Relaxed crystal structures

Cs2PtI6 (Fm-3m), relaxed in PBE:
{"group": "Fm-3m", "cell": {"a": 11.77}, "sites": [["Cs", "8c", 0.25, 0.25, 0.25], ["Pt", "4a", 0, 0, 0], ["I", "24e", 0.2306, 0, 0]]}

Cs2PtBi2 (Cmmm), relaxed in PBE:
{"group": "Cmmm", "cell": {"a": 8.121, "b": 11.368, "c": 4.593}, "sites": [["Cs", "4i", 0, 0.3015, 0], ["Pt", "2a", 0, 0, 0], ["Bi", "4h", 0.1921, 0, 0.5]]}

CsZnSb (P4/nmm), relaxed in PBE:
{"group": "P4/nmm", "origin": 2, "cell": {"a": 4.836, "c": 9}, "sites": [["Cs", "2c", 0.25, 0.25, 0.6671], ["Zn", "2a", 0.75, 0.25, 0], ["Sb", "2c", 0.25, 0.25, 0.1647]]}

CsMg4Bi3 (P4/mmm), relaxed in PBE:
{"group": "P4/mmm", "cell": {"a": 4.854, "c": 11.773}, "sites": [["Cs", "1a", 0, 0, 0], ["Bi", "1b", 0, 0, 0.5], ["Bi", "2h", 0.5, 0.5, 0.2001], ["Mg", "4i", 0, 0.5, 0.3397]]}

Cs2AuBi (Cmcm), relaxed in PBE:
{"group": "Cmcm", "cell": {"a": 12.052, "b": 8.06, "c": 7.662}, "sites": [["Cs", "8g", 0.1652, 0.6931, 0.25], ["Au", "4a", 0, 0, 0], ["Bi", "4c", 0, 0.2496, 0.25]]}
